Relaxed structures: Pnma CaZrO3(001) on Pbam PbZrO3(100)

2 cells of CaZrO3(001) on 1 of PbZrO3(100), with [010] along [001]; the film is strained by +2.4% and +2.4% in the plane and −1.8% along its normal. The learned potential PET-MAD placed the film on the substrate, for up to three pairs of terminations. DFT then relaxed up to 6 Å on each side of the interface, with the rest of the substrate held and the rest of the film rigid, and the same atoms of each slab alone.

The interface (28 Ca, 168 O, 28 Pb and 56 Zr atoms), relaxed in r2SCAN+rVV10:
280
Lattice="8.193 0 0 0 11.8044 0 0 0 56" pbc="T T F"
O 0.011 1.425 7.523
O 4.096 1.377 7.587
Zr 2.069 1.296 8.138
Zr 6.126 1.264 8.127
Pb 8.155 4.048 8.281
Pb 4.178 4.566 8.342
Pb 8.129 7.485 8.987
O 6.296 2.93 9.105
O 1.898 2.95 9.15
O 2.515 5.718 9.325
O 5.842 5.673 9.303
O 2.061 11.709 9.414
O 6.102 11.785 9.501
O 6.601 8.797 9.607
O 1.728 8.575 9.832
O 0.02 4.567 10.501
Pb 3.655 7.378 10.474
O 4.118 3.993 10.721
Zr 2.071 4.438 10.947
Zr 6.157 10.19 10.887
Zr 1.995 10.26 10.908
Zr 6.132 4.52 10.975
O 4.073 9.98 11.061
Pb 8.167 1.464 11.222
Pb 4.146 1.39 11.264
O 8.188 10.736 11.333
O 6.383 2.796 12.168
O 1.809 2.853 12.219
O 2.296 5.982 12.261
O 2.432 0.032 12.377
O 5.747 0.02 12.393
O 5.976 5.851 12.434
O 6.354 9.026 12.635
O 1.865 9.049 12.669
O 0 1.11 13.56
Pb 0 10.284 13.616
Pb 4.096 10.354 13.573
O 4.096 1.858 13.703
Zr 2.051 7.371 13.805
Zr 6.142 7.371 13.805
Zr 2.051 1.469 13.905
Zr 6.142 1.469 13.905
O 4.096 7.76 14.006
Pb 0 4.382 14.093
Pb 4.096 4.452 14.136
O 0 7.013 14.149
O 1.786 3.086 15.143
O 6.407 3.086 15.143
O 2.232 0 15.325
O 5.961 0 15.325
O 2.439 5.902 15.325
O 5.754 5.902 15.325
O 1.786 8.718 15.506
O 6.407 8.718 15.506
O 0 4.792 16.501
Pb 4.096 7.352 16.513
O 4.096 4.045 16.643
Pb 0 7.422 16.556
Zr 2.051 10.335 16.745
Zr 6.142 10.335 16.745
Zr 2.051 4.433 16.845
Zr 6.142 4.433 16.845
O 4.096 9.947 16.946
Pb 0 1.52 17.034
Pb 4.096 1.45 17.076
O 0 10.694 17.089
O 1.786 2.816 18.083
O 6.407 2.816 18.083
O 2.439 0 18.265
O 5.754 0 18.265
O 2.232 5.902 18.265
O 5.961 5.902 18.265
O 1.786 8.989 18.447
O 6.407 8.989 18.447
O 0 1.11 19.441
Pb 0 10.284 19.496
Pb 4.096 10.354 19.454
O 4.096 1.858 19.584
Zr 2.051 7.371 19.685
Zr 6.142 7.371 19.685
Zr 2.051 1.469 19.785
Zr 6.142 1.469 19.785
O 4.096 7.76 19.887
Pb 0 4.382 19.974
Pb 4.096 4.452 20.017
O 0 7.013 20.029
O 1.786 3.086 21.023
O 6.407 3.086 21.023
O 2.232 0 21.205
O 5.961 0 21.205
O 2.439 5.902 21.205
O 5.754 5.902 21.205
O 1.786 8.718 21.387
O 6.407 8.718 21.387
O 0 4.792 22.381
Pb 0 7.422 22.437
Pb 4.096 7.352 22.394
O 4.096 4.045 22.524
Zr 2.051 10.335 22.625
Zr 6.142 10.335 22.625
Zr 2.051 4.433 22.725
Zr 6.142 4.433 22.725
O 4.096 9.947 22.827
Pb 4.04 1.405 22.989
Pb 8.169 1.516 22.97
O 8.191 10.628 22.984
O 1.792 2.806 23.94
O 5.982 6.022 24.016
O 2.41 0.016 24.11
O 5.773 0.053 24.085
O 6.521 2.962 24.141
O 2.304 5.85 24.223
O 1.858 9.012 24.345
O 6.305 9.091 24.418
O 8.184 1.041 25.275
Pb 4.154 10.34 25.253
Pb 8.174 10.291 25.331
O 4.076 1.782 25.48
Zr 6.102 7.306 25.534
Zr 2.084 7.378 25.559
Zr 2.001 1.475 25.693
Zr 6.118 1.511 25.739
O 4.104 7.851 25.801
O 0.001 7.262 25.87
Pb 3.632 4.379 25.979
Pb 7.936 4.216 26.096
O 1.762 3.15 26.746
O 5.73 5.949 27.01
O 6.029 11.651 27.005
O 6.604 2.825 27.106
O 2.496 6.031 27.112
O 2.132 11.802 27.134
O 1.837 8.706 27.406
O 6.339 8.641 27.486
Pb 0.022 7.462 28.133
Pb 4.191 7.072 28.163
Zr 2.083 10.413 28.432
Zr 6.117 10.393 28.429
O 4.097 9.925 28.883
O 0.006 10.069 29.017
O 2.198 11.314 30.379
O 6.002 11.327 30.36
O 2.243 5.343 30.506
O 5.969 5.363 30.49
O 0.01 1.394 30.876
Ca 0.003 4.416 30.888
Ca 4.118 4.16 31.141
O 0.009 7.041 31.219
Ca 4.103 10.006 31.187
Ca 0.006 10.439 31.186
Zr 6.199 1.266 31.338
Zr 2.011 1.262 31.351
O 4.102 1.747 31.446
Zr 2.061 7.041 31.425
Zr 6.15 7.053 31.426
O 4.104 7.551 31.7
O 1.724 9.125 32.248
O 6.479 9.134 32.24
O 1.634 3.181 32.28
O 6.559 3.194 32.267
O 6.493 0.337 33.04
O 1.713 0.335 33.052
O 1.825 6.267 33.213
O 6.386 6.269 33.21
O 4.104 4.535 33.423
O 4.103 10.541 33.446
Ca 0.005 1.755 33.925
Ca 0.012 7.613 33.891
Zr 2.066 4.298 33.976
Zr 6.144 4.301 33.98
Zr 2.076 10.187 33.977
Zr 6.133 10.189 33.978
Ca 4.107 1.025 34.127
Ca 4.104 6.907 34.124
O 0.006 4.097 34.535
O 0.006 9.994 34.495
O 2.521 2.568 35.069
O 5.694 2.566 35.066
O 2.533 8.499 35.085
O 5.675 8.5 35.084
O 2.515 5.497 35.669
O 5.687 5.503 35.665
O 2.515 11.4 35.669
O 5.687 11.405 35.665
O 0.011 1.114 36.174
O 0.011 7.016 36.174
Ca 4.101 3.987 36.644
Ca 4.101 9.89 36.644
Zr 2.058 1.362 36.736
Zr 6.154 1.361 36.736
Zr 2.058 7.264 36.736
Zr 6.154 7.264 36.736
Ca 0.017 4.64 36.827
Ca 0.017 10.542 36.827
O 4.104 1.607 37.297
O 4.104 7.509 37.297
O 1.597 3.127 37.803
O 6.615 3.127 37.803
O 1.597 9.029 37.803
O 6.615 9.029 37.803
O 1.6 0.177 38.406
O 6.615 0.175 38.404
O 1.6 6.079 38.406
O 6.615 6.077 38.404
O 4.103 4.554 38.911
O 4.103 10.457 38.911
Ca 0.017 1.689 39.383
Ca 0.017 7.591 39.383
Zr 2.057 4.314 39.473
Zr 6.153 4.313 39.472
Zr 2.057 10.216 39.473
Zr 6.153 10.216 39.472
Ca 4.101 1.037 39.564
Ca 4.101 6.939 39.564
O 0.011 4.07 40.035
O 0.011 9.973 40.035
O 2.513 2.546 40.54
O 5.691 2.55 40.542
O 2.513 8.448 40.54
O 5.691 8.453 40.542
O 2.515 5.497 41.143
O 5.687 5.503 41.139
O 2.515 11.4 41.143
O 5.687 11.405 41.139
O 0.011 1.114 41.647
O 0.011 7.016 41.647
Ca 4.101 3.987 42.118
Ca 4.101 9.89 42.118
Zr 2.058 1.362 42.21
Zr 6.154 1.361 42.209
Zr 2.058 7.264 42.21
Zr 6.154 7.264 42.209
Ca 0.017 4.64 42.301
Ca 0.017 10.542 42.301
O 4.104 1.607 42.771
O 4.104 7.509 42.771
O 1.597 3.127 43.277
O 6.615 3.127 43.277
O 1.597 9.029 43.277
O 6.615 9.029 43.277
O 1.565 0.146 43.851
O 6.644 0.147 43.851
O 1.565 6.048 43.851
O 6.644 6.05 43.851
O 4.106 4.558 44.402
O 4.106 10.461 44.402
Ca 0.008 1.717 44.822
Ca 0.008 7.619 44.822
Ca 4.104 1.006 45.017
Zr 2.056 4.354 44.973
Zr 6.157 4.354 44.97
Ca 4.104 6.908 45.017
Zr 2.056 10.256 44.973
Zr 6.157 10.256 44.97
O 0.01 4.027 45.542
O 0.01 9.929 45.542
O 2.408 2.412 45.852
O 5.804 2.411 45.851
O 2.408 8.314 45.852
O 5.804 8.313 45.851
O 2.412 5.524 46.608
O 5.801 5.523 46.611
O 2.412 11.426 46.608
O 5.801 11.425 46.611
O 0.01 1.112 47.599
Zr 2.119 1.661 47.646
Zr 6.096 1.66 47.645
O 0.01 7.014 47.599
Zr 2.119 7.563 47.646
Zr 6.096 7.562 47.645
Ca 0.006 4.556 47.763
Ca 0.006 10.459 47.763
Ca 4.106 4.625 47.951
Ca 4.106 10.527 47.951
O 4.106 1.173 48.188
O 4.106 7.075 48.188
O 1.972 3.406 48.472
O 6.247 3.402 48.475
O 1.972 9.308 48.472
O 6.247 9.304 48.475

The strained slab of Pnma CaZrO3(001) alone (28 Ca, 84 O and 28 Zr atoms), relaxed in r2SCAN+rVV10:
140
Lattice="8.193 0 0 0 11.8044 0 0 0 32" pbc="T T F"
O 2.145 5.216 6.999
O 6.069 5.216 6.998
O 2.145 11.118 6.999
O 6.068 11.119 6.998
O 0.01 1.545 7.282
O 0.01 7.447 7.282
Ca 0.008 3.979 7.524
Ca 0.008 9.882 7.525
Ca 4.107 4.05 7.719
Ca 4.107 9.953 7.719
Zr 1.998 1.055 7.829
Zr 6.216 1.055 7.829
Zr 1.998 6.957 7.829
Zr 6.215 6.957 7.829
O 4.106 1.595 7.874
O 4.106 7.496 7.874
O 1.706 3.082 8.866
O 6.503 3.082 8.866
O 1.708 8.984 8.865
O 6.503 8.985 8.865
O 1.7 0.294 9.618
O 6.516 0.294 9.617
O 1.7 6.197 9.618
O 6.513 6.197 9.618
O 4.105 4.586 9.932
O 4.106 10.489 9.932
Ca 0.012 1.709 10.456
Zr 2.06 4.263 10.504
Zr 6.153 4.263 10.507
Ca 0.011 7.61 10.457
Zr 2.06 10.165 10.504
Zr 6.154 10.166 10.507
Ca 4.108 6.899 10.65
Ca 4.107 0.996 10.652
O 0.009 4.059 11.065
O 0.01 9.96 11.064
O 2.546 2.561 11.614
O 5.665 2.562 11.615
O 2.547 8.463 11.614
O 5.666 8.464 11.615
O 2.516 5.48 12.198
O 5.688 5.486 12.194
O 2.516 11.383 12.198
O 5.688 11.388 12.194
O 0.012 1.097 12.702
O 0.012 7 12.702
Ca 4.102 3.97 13.173
Ca 4.102 9.873 13.173
Zr 2.059 1.345 13.265
Zr 6.155 1.345 13.264
Zr 2.059 7.247 13.265
Zr 6.155 7.247 13.264
Ca 0.018 4.623 13.356
Ca 0.018 10.525 13.356
O 4.105 1.59 13.826
O 4.105 7.492 13.826
O 1.599 3.11 14.332
O 6.616 3.11 14.332
O 1.599 9.012 14.332
O 6.616 9.012 14.332
O 1.601 0.16 14.935
O 6.616 0.158 14.933
O 1.601 6.062 14.935
O 6.616 6.06 14.933
O 4.104 4.537 15.44
O 4.104 10.44 15.44
Ca 0.018 1.672 15.911
Ca 0.018 7.574 15.911
Zr 2.058 4.297 16.002
Zr 6.154 4.296 16.001
Zr 2.058 10.199 16.002
Zr 6.154 10.199 16.001
Ca 4.102 1.02 16.092
Ca 4.102 6.922 16.092
O 0.012 4.053 16.564
O 0.012 9.956 16.564
O 2.515 2.529 17.068
O 5.692 2.534 17.07
O 2.515 8.431 17.068
O 5.692 8.436 17.07
O 2.516 5.48 17.671
O 5.688 5.486 17.667
O 2.516 11.383 17.671
O 5.688 11.388 17.667
O 0.012 1.097 18.175
O 0.012 7 18.175
Ca 4.102 3.97 18.646
Ca 4.102 9.873 18.646
Zr 2.059 1.345 18.738
Zr 6.155 1.345 18.737
Zr 2.059 7.247 18.738
Zr 6.155 7.247 18.737
Ca 0.018 4.623 18.829
Ca 0.018 10.525 18.829
O 4.105 1.59 19.299
O 4.105 7.492 19.299
O 1.599 3.11 19.805
O 6.616 3.11 19.805
O 1.599 9.012 19.805
O 6.616 9.012 19.805
O 1.567 0.129 20.38
O 6.645 0.13 20.379
O 1.567 6.031 20.38
O 6.645 6.033 20.379
O 4.107 4.541 20.93
O 4.107 10.444 20.93
Ca 0.01 1.7 21.35
Ca 0.01 7.602 21.35
Ca 4.106 0.989 21.546
Zr 2.057 4.337 21.502
Zr 6.158 4.337 21.499
Ca 4.106 6.891 21.546
Zr 2.057 10.239 21.502
Zr 6.158 10.239 21.499
O 0.011 4.01 22.071
O 0.011 9.912 22.071
O 2.409 2.395 22.38
O 5.805 2.394 22.38
O 2.409 8.297 22.38
O 5.805 8.296 22.38
O 2.414 5.507 23.137
O 5.802 5.506 23.139
O 2.414 11.409 23.137
O 5.802 11.408 23.139
O 0.011 1.095 24.127
O 0.011 6.997 24.127
Zr 2.12 1.644 24.175
Zr 6.097 1.643 24.173
Zr 2.12 7.546 24.175
Zr 6.097 7.545 24.173
Ca 0.008 4.54 24.291
Ca 0.008 10.442 24.291
Ca 4.108 4.608 24.48
Ca 4.108 10.51 24.48
O 4.107 1.156 24.717
O 4.107 7.059 24.717
O 1.973 3.389 25.001
O 6.248 3.385 25.004
O 1.973 9.291 25.001
O 6.248 9.287 25.004

The interface (28 Ca, 168 O, 28 Pb and 56 Zr atoms), relaxed in r2SCAN+rVV10:
280
Lattice="8.193 0 0 0 11.8044 0 0 0 56" pbc="T T F"
O 0.007 1.377 7.54
O 4.104 1.502 7.595
Zr 2.041 1.475 8.133
Zr 6.163 1.473 8.133
Pb 8.182 10.057 8.217
Pb 4.089 4.586 8.407
O 2.058 3.02 9.245
O 6.141 3.011 9.253
O 6.246 11.742 9.329
O 1.964 11.758 9.345
O 2.587 5.87 9.536
O 5.597 5.867 9.537
O 1.409 8.964 9.519
O 6.775 8.955 9.52
Pb 8.192 7.52 10.619
Pb 4.096 7.162 10.684
O 4.095 3.99 10.883
Zr 1.996 4.463 10.921
Zr 6.194 4.461 10.92
O 8.192 4.584 10.878
Zr 2.071 10.354 10.893
Zr 6.12 10.352 10.895
O 4.096 9.983 11.013
Pb 8.191 1.55 11.162
Pb 4.093 1.709 11.231
O 0 10.818 11.305
O 1.896 2.721 12.15
O 6.296 2.724 12.155
O 2.292 5.879 12.405
O 5.897 5.881 12.404
O 1.703 8.872 12.422
O 6.491 8.872 12.42
O 2.407 11.7 12.467
O 5.786 11.702 12.462
O 0 1.11 13.541
Pb 0 10.284 13.597
Pb 4.096 10.354 13.554
O 4.096 1.858 13.684
Zr 2.051 7.371 13.786
Zr 6.142 7.371 13.786
Zr 2.051 1.469 13.886
Zr 6.142 1.469 13.886
O 4.096 7.76 13.987
Pb 0 4.382 14.074
Pb 4.096 4.452 14.117
O 0 7.013 14.13
O 1.786 3.086 15.124
O 6.407 3.086 15.124
O 2.232 0 15.306
O 5.961 0 15.306
O 2.439 5.902 15.306
O 5.754 5.902 15.306
O 1.786 8.718 15.487
O 6.407 8.718 15.487
O 0 4.792 16.482
Pb 0 7.422 16.537
Pb 4.096 7.352 16.494
O 4.096 4.045 16.624
Zr 2.051 10.335 16.726
Zr 6.142 10.335 16.726
Zr 2.051 4.433 16.826
Zr 6.142 4.433 16.826
O 4.096 9.947 16.928
Pb 0 1.52 17.015
Pb 4.096 1.45 17.057
O 0 10.694 17.07
O 1.786 2.816 18.064
O 6.407 2.816 18.064
O 2.439 0 18.246
O 5.754 0 18.246
O 2.232 5.902 18.246
O 5.961 5.902 18.246
O 1.786 8.989 18.428
O 6.407 8.989 18.428
O 0 1.11 19.422
Pb 4.096 10.354 19.435
Pb 0 10.284 19.477
O 4.096 1.858 19.565
Zr 2.051 7.371 19.666
Zr 6.142 7.371 19.666
Zr 2.051 1.469 19.766
Zr 6.142 1.469 19.766
O 4.096 7.76 19.868
Pb 0 4.382 19.955
Pb 4.096 4.452 19.998
O 0 7.013 20.01
O 1.786 3.086 21.005
O 6.407 3.086 21.005
O 2.232 0 21.186
O 5.961 0 21.186
O 2.439 5.902 21.186
O 5.754 5.902 21.186
O 1.786 8.718 21.368
O 6.407 8.718 21.368
O 0 4.792 22.362
Pb 0 7.422 22.418
Pb 4.096 7.352 22.375
O 4.096 4.045 22.505
Zr 2.051 10.335 22.606
Zr 6.142 10.335 22.606
Zr 2.051 4.433 22.706
Zr 6.142 4.433 22.706
O 4.096 9.947 22.808
Pb 4.094 1.357 22.903
Pb 0.004 1.477 22.981
O 0.001 10.598 22.975
O 2.382 0.104 24.028
O 5.806 0.101 24.029
O 1.66 2.946 24.093
O 6.531 2.939 24.087
O 2.328 5.941 24.076
O 5.869 5.936 24.083
O 1.937 9.086 24.369
O 6.265 9.082 24.362
O 8.192 0.954 25.251
Pb 4.093 10.105 25.26
Pb 0.005 10.258 25.347
O 4.094 1.829 25.48
O 0.005 7.224 25.614
Zr 1.995 7.329 25.56
Zr 6.209 7.336 25.559
Zr 2.088 1.418 25.664
Zr 6.1 1.421 25.655
Pb 0.004 4.232 25.736
O 4.101 7.816 25.676
Pb 4.114 4.627 25.752
O 1.402 2.86 26.947
O 6.754 2.888 26.927
O 2.593 5.915 26.946
O 5.615 5.924 26.952
O 2.022 0.04 27.17
O 6.218 0.076 27.2
O 2.036 8.746 27.264
O 6.177 8.759 27.254
Pb 4.099 7.234 27.994
Pb 8.152 1.848 28.28
Zr 2.038 10.268 28.408
Zr 6.194 10.272 28.408
O 4.12 10.473 28.919
O 0.024 10.753 28.935
O 1.929 9.359 30.401
O 6.322 9.353 30.391
O 1.85 3.463 30.456
O 6.437 3.465 30.454
Ca 4.134 4.301 30.93
O 4.141 1.871 31.128
Ca 4.131 10.229 31.123
Ca 0.051 4.715 31.17
O 4.133 7.656 31.157
Ca 0.026 10.652 31.192
Zr 2.092 1.793 31.415
Zr 6.187 1.795 31.416
Zr 2.098 7.638 31.42
Zr 6.171 7.634 31.419
O 0.038 7.134 31.512
O 0.044 1.288 31.706
O 2.478 5.653 32.236
O 5.785 5.656 32.239
O 5.824 11.548 32.248
O 2.463 11.554 32.258
O 2.321 8.52 33.142
O 5.955 8.521 33.14
O 2.353 2.624 33.181
O 5.925 2.622 33.184
O 0.04 4.324 33.438
O 0.041 10.202 33.475
Ca 4.136 1.261 33.912
Ca 4.139 7.149 33.918
Zr 2.081 4.585 33.986
Zr 6.195 4.585 33.982
Zr 2.069 10.508 33.993
Zr 6.206 10.508 33.992
Ca 0.044 1.972 34.122
Ca 0.042 7.892 34.171
O 4.137 4.799 34.531
O 4.139 10.681 34.516
O 1.623 0.4 35.09
O 6.655 0.4 35.089
O 1.628 6.308 35.08
O 6.647 6.309 35.079
O 1.623 3.384 35.676
O 6.644 3.389 35.68
O 1.623 9.286 35.676
O 6.644 9.292 35.68
O 4.141 1.87 36.184
O 4.141 7.773 36.184
Zr 2.091 1.623 36.746
Zr 6.188 1.623 36.747
Ca 0.037 4.899 36.655
Zr 2.091 7.525 36.746
Zr 6.188 7.525 36.747
Ca 0.037 10.802 36.655
Ca 4.147 4.247 36.838
Ca 4.147 10.149 36.838
O 0.04 1.378 37.308
O 0.04 7.28 37.308
O 2.552 5.76 37.814
O 5.727 5.76 37.814
O 2.552 11.662 37.814
O 5.727 11.662 37.814
O 2.552 2.81 38.415
O 5.73 2.808 38.417
O 2.552 8.712 38.415
O 5.73 8.71 38.417
O 0.04 4.333 38.922
O 0.04 10.235 38.922
Ca 4.147 1.296 39.394
Ca 4.147 7.198 39.394
Zr 2.09 4.574 39.483
Zr 6.187 4.573 39.484
Zr 2.09 10.476 39.483
Zr 6.187 10.475 39.484
Ca 0.038 1.948 39.575
Ca 0.038 7.85 39.575
O 4.141 4.816 40.046
O 4.141 10.719 40.046
O 1.628 0.434 40.553
O 6.643 0.438 40.551
O 1.628 6.336 40.553
O 6.643 6.341 40.551
O 1.623 3.384 41.15
O 1.623 9.286 41.15
O 6.644 3.389 41.154
O 6.644 9.292 41.154
O 4.141 1.87 41.658
O 4.141 7.773 41.658
Ca 0.037 4.899 42.129
Ca 0.037 10.802 42.129
Zr 2.091 1.623 42.22
Zr 6.188 1.623 42.22
Zr 2.091 7.525 42.22
Zr 6.188 7.525 42.22
Ca 4.147 4.247 42.312
Ca 4.147 10.149 42.312
O 0.04 1.378 42.782
O 0.04 7.28 42.782
O 2.552 5.76 43.287
O 5.727 5.76 43.288
O 2.552 11.662 43.287
O 5.727 11.662 43.288
O 2.581 2.837 43.862
O 5.695 2.839 43.862
O 2.581 8.739 43.862
O 5.695 8.741 43.862
O 0.043 4.329 44.413
O 0.043 10.231 44.413
Ca 4.138 1.268 44.832
Ca 4.138 7.17 44.832
Ca 0.041 1.978 45.028
Zr 2.094 4.533 44.981
Zr 6.186 4.533 44.984
Ca 0.041 7.881 45.028
Zr 2.094 10.435 44.981
Zr 6.186 10.435 44.984
O 4.14 4.86 45.553
O 4.14 10.762 45.553
O 1.741 0.574 45.862
O 6.538 0.573 45.862
O 1.741 6.476 45.862
O 6.538 6.475 45.862
O 1.738 3.364 46.621
O 6.542 3.363 46.619
O 1.738 9.266 46.621
O 6.542 9.265 46.619
O 4.14 1.873 47.61
O 4.14 7.775 47.61
Zr 2.033 1.325 47.656
Zr 6.249 1.324 47.657
Zr 2.033 7.227 47.656
Zr 6.249 7.226 47.657
Ca 4.136 4.33 47.773
Ca 4.136 10.232 47.773
Ca 0.043 4.262 47.962
Ca 0.043 10.164 47.962
O 0.043 1.811 48.199
O 0.043 7.713 48.199
O 2.183 5.485 48.486
O 6.101 5.481 48.483
O 2.183 11.387 48.486
O 6.101 11.383 48.483
